Relaxed point defects in ZrO2 (P21/c)

Each is one defect in a periodic cell, named by the atoms that it adds and removes. Nearby atoms may have rearranged, and its site needn't be the most stable one. Unless it was free, the lattice is the bulk crystal's, which may come from another functional.

Ta in place of one Zr atom (O48TaZr23, charge +1), loosely relaxed in HSE06:
72
Lattice="6.0163 -5.2254 -5.2712 6.0163 5.2254 -5.2712 3.4307 0 10.5131" pbc="T T T"
O 8.558 0.896 -7.106
Zr 10.253 -0.235 -6.799
Zr 7.341 -2.826 -6.387
Zr 7.368 2.388 -6.377
O 9.066 -1.749 -6.053
O 10.93 1.281 -5.422
O 11.394 -1.27 -5.161
O 6.246 -1.271 -5.15
O 6.295 4.033 -5.075
O 8.114 1.729 -4.468
O 8.074 -3.575 -4.427
Zr 9.851 -2.393 -4.161
Zr 9.824 2.83 -4.188
Zr 12.082 0.222 -3.757
Zr 6.924 0.219 -3.739
O 8.634 -0.909 -3.446
O 5.411 -3.922 -2.817
O 10.51 1.341 -2.782
O 5.358 1.362 -2.751
O 5.801 -1.353 -2.518
O 10.979 -1.349 -2.534
O 5.864 3.931 -2.53
O 7.64 -4.374 -1.903
O 12.84 0.893 -1.856
O 2.521 0.892 -1.821
O 7.682 0.877 -1.841
Zr 14.551 -0.211 -1.56
Zr 4.244 -0.209 -1.532
Zr 9.407 -0.22 -1.549
Zr 6.49 -2.816 -1.111
Zr 6.504 2.394 -1.11
O 3.062 -1.726 -0.804
O 8.218 -1.744 -0.828
O 8.22 3.5 -0.823
O 4.916 1.273 -0.121
O 10.079 1.27 -0.143
O 5.388 -1.27 0.113
O 10.542 -1.27 0.1
O 7.258 -3.511 0.761
O 7.248 1.734 0.788
O 12.409 1.723 0.773
Zr 8.969 -2.39 1.083
Zr 8.974 2.832 1.09
Ta 0.908 0.242 1.531
Zr 6.061 0.223 1.516
Zr 11.216 0.217 1.505
O 2.53 -0.85 1.79
O 7.774 -0.889 1.814
O 12.936 -0.897 1.828
O 7.784 4.342 1.815
O 9.637 -3.875 2.502
O 4.478 1.342 2.507
O 9.653 1.339 2.489
O 4.893 -1.337 2.732
O 10.111 -1.343 2.735
O 10.104 3.884 2.757
O 6.813 0.883 3.422
Zr 3.384 -0.212 3.736
Zr 8.539 -0.211 3.713
Zr 5.621 -2.831 4.147
Zr 5.64 2.395 4.158
O 7.354 -1.733 4.44
O 7.391 3.49 4.455
O 4.057 1.267 5.131
O 9.222 1.289 5.125
O 9.252 -3.98 5.164
O 4.526 -1.267 5.379
O 6.387 1.739 6.06
Zr 8.093 -2.379 6.338
Zr 8.113 2.838 6.358
Zr 5.198 0.224 6.786
O 6.916 -0.876 7.077

Ta in place of one Zr atom (O48TaZr23, atomic moments summing to 0.8 μB), relaxed in HSE06:
72
Lattice="6.0163 -5.2254 -5.2712 6.0163 5.2254 -5.2712 3.4307 0 10.5131" pbc="T T T"
O 8.542 0.885 -7.101
Zr 10.264 -0.219 -6.802
Zr 7.35 -2.835 -6.377
Zr 7.356 2.398 -6.372
O 9.069 -1.743 -6.067
O 10.934 1.27 -5.397
O 11.395 -1.274 -5.153
O 6.246 -1.266 -5.148
O 6.311 3.972 -5.142
O 8.082 -3.532 -4.464
O 8.114 1.713 -4.476
Zr 9.821 -2.397 -4.172
Zr 9.815 2.842 -4.175
Zr 6.919 0.224 -3.744
Zr 12.075 0.219 -3.749
O 8.636 -0.895 -3.443
O 5.348 -3.893 -2.752
O 10.509 1.344 -2.767
O 5.36 1.362 -2.758
O 5.811 -1.345 -2.517
O 10.971 -1.348 -2.523
O 5.844 3.906 -2.512
O 7.63 -4.374 -1.877
O 12.842 0.893 -1.851
O 2.529 0.886 -1.838
O 7.681 0.881 -1.837
Zr 14.568 -0.211 -1.553
Zr 4.246 -0.215 -1.537
Zr 9.402 -0.219 -1.544
Zr 6.479 -2.826 -1.108
Zr 6.493 2.396 -1.109
O 3.072 -1.736 -0.814
O 8.219 -1.744 -0.825
O 8.213 3.502 -0.812
O 4.919 1.268 -0.127
O 10.077 1.271 -0.137
O 5.391 -1.266 0.115
O 10.539 -1.268 0.107
O 7.255 -3.509 0.777
O 7.248 1.732 0.792
O 12.403 1.73 0.781
Zr 8.967 -2.391 1.084
Zr 8.972 2.84 1.087
Zr 6.059 0.225 1.517
Zr 11.215 0.221 1.518
Ta 0.888 0.236 1.554
O 2.573 -0.903 1.815
O 7.775 -0.887 1.813
O 12.928 -0.89 1.824
O 7.779 4.34 1.821
O 9.646 -3.879 2.493
O 4.48 1.341 2.503
O 9.642 1.346 2.492
O 4.931 -1.337 2.743
O 10.102 -1.341 2.737
O 10.111 3.886 2.732
O 6.816 0.888 3.422
Zr 3.378 -0.22 3.716
Zr 8.539 -0.214 3.719
Zr 5.627 -2.833 4.152
Zr 5.64 2.397 4.161
O 7.354 -1.733 4.442
O 7.371 3.513 4.456
O 9.23 -3.963 5.146
O 4.059 1.27 5.126
O 9.213 1.279 5.121
O 4.525 -1.264 5.37
O 6.397 1.745 6.055
Zr 8.11 -2.395 6.347
Zr 8.137 2.871 6.352
Zr 5.211 0.229 6.773
O 6.924 -0.879 7.069

Ta in place of one Zr atom (O48TaZr23, charge -1), loosely relaxed in HSE06:
72
Lattice="6.0163 -5.2254 -5.2712 6.0163 5.2254 -5.2712 3.4307 0 10.5131" pbc="T T T"
O 8.494 0.846 -7.076
Zr 10.285 -0.222 -6.807
Zr 7.38 -2.844 -6.389
Zr 7.355 2.399 -6.373
O 9.079 -1.758 -6.09
O 10.929 1.275 -5.373
O 6.292 -1.27 -5.165
O 11.416 -1.271 -5.175
O 6.276 4.01 -5.139
O 8.176 -3.563 -4.527
O 8.098 1.752 -4.456
Zr 4.762 -2.43 -4.155
Zr 9.822 -2.412 -4.207
Zr 9.814 2.863 -4.177
Zr 6.932 0.219 -3.753
Zr 12.075 0.229 -3.766
Ta 6.875 -4.9 -3.675
O 8.658 -0.883 -3.466
O 5.366 1.363 -2.774
O 10.519 1.355 -2.763
O 5.151 -3.93 -2.686
O 5.869 3.899 -2.553
O 5.818 -1.294 -2.521
O 10.987 -1.337 -2.528
O 7.6 -4.412 -1.876
O 2.541 0.882 -1.872
O 7.697 0.886 -1.851
O 12.868 0.903 -1.877
Zr 9.412 -0.228 -1.556
Zr 14.577 -0.22 -1.561
Zr 4.248 -0.225 -1.545
Zr 6.458 -2.834 -1.167
Zr 6.5 2.397 -1.136
O 8.221 -1.752 -0.854
O 3.062 -1.736 -0.815
O 8.222 3.505 -0.826
O 4.955 1.269 -0.157
O 10.089 1.263 -0.144
O 5.391 -1.271 0.103
O 10.539 -1.276 0.096
O 7.275 -3.533 0.74
O 7.266 1.717 0.77
O 12.432 1.692 0.763
Zr 8.966 -2.408 1.059
Zr 8.977 2.837 1.074
Zr 6.067 0.222 1.499
Zr 11.226 0.22 1.517
O 7.776 -0.902 1.8
O 12.928 -0.911 1.818
O 2.618 -0.818 1.788
O 7.781 4.322 1.815
O 9.659 -3.893 2.472
O 4.497 1.344 2.49
O 9.637 1.348 2.477
O 10.101 -1.357 2.72
O 4.952 -1.341 2.739
O 10.12 3.878 2.722
O 6.831 0.89 3.401
Zr 3.394 -0.228 3.688
Zr 8.552 -0.231 3.708
Zr 5.644 2.393 4.14
Zr 5.654 -2.841 4.159
O 7.378 -1.733 4.442
O 7.364 3.511 4.446
O 9.245 -3.975 5.135
O 4.069 1.26 5.102
O 9.218 1.274 5.111
O 4.538 -1.276 5.359
O 6.403 1.73 6.029
Zr 8.143 2.867 6.343
Zr 5.235 0.213 6.758
O 6.942 -0.897 7.063
